Relaxed surfaces of Fe3Pd (Fm-3m)

Miller indices refer to the conventional cell with roughly a = 5.9 Å. A slab's termination, or an adsorbate's site, needn't be the most stable one. Unless it was free, the lattice is the bulk crystal's, which may come from another functional.

A (110) slab (15 Fe and 5 Pd atoms, net moment 44.9 μB), relaxed in RPBE:
20
Lattice="4.2349 0 0 0 5.989 0 0 0 22.7497" pbc="T T F"
Pd 0 2.994 7.115
Fe 2.117 1.442 7.16
Fe 2.117 4.547 7.16
Fe 0 0 7.276
Fe 0 1.513 9.238
Fe 2.117 2.994 9.223
Fe 0 4.476 9.238
Pd 2.117 0 9.298
Fe 0 0 11.375
Fe 2.117 1.512 11.375
Pd 0 2.994 11.375
Fe 2.117 4.477 11.375
Pd 2.117 0 13.452
Fe 0 1.513 13.511
Fe 2.117 2.994 13.527
Fe 0 4.476 13.511
Fe 0 0 15.473
Fe 2.117 1.442 15.589
Pd 0 2.994 15.635
Fe 2.117 4.547 15.589

A (110) slab with N added as an adsorbate (30 Fe, 1 N and 10 Pd atoms, net moment 88.4 μB), relaxed in RPBE with the first 24 atoms held:
41
Lattice="4.2349 5.989 0 -4.2349 5.989 0 0 0 22.7497" pbc="T T F"
Pd 0 2.994 5.865
Fe -2.117 4.547 5.91
Fe 2.117 4.547 5.91
Fe -2.117 7.431 5.91
Fe 2.117 7.431 5.91
Pd 0 8.983 5.865
Fe 0 0 6.026
Fe 0 5.989 6.026
Fe 0 1.513 7.988
Fe -2.117 2.994 7.973
Fe 2.117 2.994 7.973
Fe 0 4.476 7.988
Pd -2.117 5.989 8.048
Pd 2.117 5.989 8.048
Fe 0 7.502 7.988
Fe 0 10.465 7.988
Fe 0 0 10.125
Pd 0 2.994 10.125
Fe -2.117 4.477 10.125
Fe 2.117 4.477 10.125
Fe 0 5.989 10.125
Fe -2.117 7.501 10.125
Fe 2.117 7.501 10.125
Pd 0 8.983 10.125
Fe 0.006 4.474 12.24
Pd -2.093 5.989 12.181
Pd 2.11 5.989 12.2
Fe 0.006 7.504 12.24
Fe -0.003 1.499 12.288
Fe 2.108 2.991 12.286
Fe 2.108 8.987 12.286
Fe -0.003 10.479 12.288
Fe -0.008 5.989 14.19
Fe 4.073 5.989 14.228
Pd -0.08 3.053 14.361
Fe 2.073 4.531 14.352
Fe -2.182 4.56 14.421
Fe -2.182 7.418 14.421
Fe 2.073 7.447 14.352
Pd -0.08 8.925 14.361
N -2.976 5.989 15.266

A (110) slab with N added as an adsorbate (30 Fe, 1 N and 10 Pd atoms, net moment 88.8 μB), relaxed in RPBE with the first 24 atoms held:
41
Lattice="4.2349 5.989 0 -4.2349 5.989 0 0 0 22.7497" pbc="T T F"
Pd 0 2.994 5.865
Fe -2.117 4.547 5.91
Fe 2.117 4.547 5.91
Fe -2.117 7.431 5.91
Fe 2.117 7.431 5.91
Pd 0 8.983 5.865
Fe 0 0 6.026
Fe 0 5.989 6.026
Fe 0 1.513 7.988
Fe -2.117 2.994 7.973
Fe 2.117 2.994 7.973
Fe 0 4.476 7.988
Pd -2.117 5.989 8.048
Pd 2.117 5.989 8.048
Fe 0 7.502 7.988
Fe 0 10.465 7.988
Fe 0 0 10.125
Pd 0 2.994 10.125
Fe -2.117 4.477 10.125
Fe 2.117 4.477 10.125
Fe 0 5.989 10.125
Fe -2.117 7.501 10.125
Fe 2.117 7.501 10.125
Pd 0 8.983 10.125
Pd -2.117 5.989 12.205
Pd 2.117 5.989 12.176
Fe -0.015 1.505 12.276
Fe -2.117 3.033 12.254
Fe 0.015 4.484 12.276
Fe 0.015 7.494 12.276
Fe -2.117 8.945 12.254
Fe -0.015 10.473 12.276
Fe 0.162 5.989 14.274
Fe 4.073 5.989 14.274
Pd 0 2.994 14.368
Fe 2.117 4.285 14.368
Fe -2.117 4.6 14.357
Fe -2.117 7.378 14.357
Fe 2.117 7.693 14.368
Pd 0 8.983 14.368
N 2.117 5.989 14.94

A (110) slab with O added as an adsorbate (30 Fe, 1 O and 10 Pd atoms, net moment 90.1 μB), relaxed in RPBE with the first 24 atoms held:
41
Lattice="4.2349 5.989 0 -4.2349 5.989 0 0 0 22.7497" pbc="T T F"
Pd 0 2.994 5.865
Fe -2.117 4.547 5.91
Fe 2.117 4.547 5.91
Fe -2.117 7.431 5.91
Fe 2.117 7.431 5.91
Pd 0 8.983 5.865
Fe 0 0 6.026
Fe 0 5.989 6.026
Fe 0 1.513 7.988
Fe -2.117 2.994 7.973
Fe 2.117 2.994 7.973
Fe 0 4.476 7.988
Pd -2.117 5.989 8.048
Pd 2.117 5.989 8.048
Fe 0 7.502 7.988
Fe 0 10.465 7.988
Fe 0 0 10.125
Pd 0 2.994 10.125
Fe -2.117 4.477 10.125
Fe 2.117 4.477 10.125
Fe 0 5.989 10.125
Fe -2.117 7.501 10.125
Fe 2.117 7.501 10.125
Pd 0 8.983 10.125
Fe 0.002 4.479 12.228
Pd -2.117 5.989 12.211
Pd 2.117 5.989 12.202
Fe 0.002 7.499 12.228
Fe -0.006 1.505 12.273
Fe 2.109 2.988 12.282
Fe 2.109 8.99 12.282
Fe -0.006 10.473 12.273
Fe 0.004 5.989 14.171
Pd -0.081 3.042 14.344
Fe 2.061 4.522 14.336
Fe 4.074 5.989 14.258
Fe 2.061 7.456 14.336
Pd -0.081 8.936 14.344
Fe -2.17 4.529 14.439
Fe -2.17 7.449 14.439
O -2.909 5.989 15.427

A (110) slab (30 Fe and 10 Pd atoms, net moment 89.9 μB), relaxed in RPBE with the first 24 atoms held:
40
Lattice="4.2349 5.989 0 -4.2349 5.989 0 0 0 22.7497" pbc="T T F"
Pd 0 2.994 5.865
Fe -2.117 4.547 5.91
Fe 2.117 4.547 5.91
Fe -2.117 7.431 5.91
Fe 2.117 7.431 5.91
Pd 0 8.983 5.865
Fe 0 0 6.026
Fe 0 5.989 6.026
Fe 0 1.513 7.988
Fe -2.117 2.994 7.973
Fe 2.117 2.994 7.973
Fe 0 4.476 7.988
Pd -2.117 5.989 8.048
Pd 2.117 5.989 8.048
Fe 0 7.502 7.988
Fe 0 10.465 7.988
Fe 0 0 10.125
Pd 0 2.994 10.125
Fe -2.117 4.477 10.125
Fe 2.117 4.477 10.125
Fe 0 5.989 10.125
Fe -2.117 7.501 10.125
Fe 2.117 7.501 10.125
Pd 0 8.983 10.125
Pd -2.129 5.989 12.206
Pd 2.109 5.989 12.2
Fe -0.009 1.515 12.261
Fe 2.109 2.994 12.277
Fe -0.009 4.476 12.262
Fe -0.009 7.502 12.262
Fe 2.109 8.984 12.277
Fe -0.009 10.463 12.261
Fe -0.018 5.989 14.223
Fe 4.218 5.989 14.222
Fe -2.137 4.547 14.34
Fe 2.097 4.546 14.338
Fe -2.137 7.431 14.34
Fe 2.097 7.432 14.338
Pd -0.021 2.993 14.384
Pd -0.021 8.985 14.384
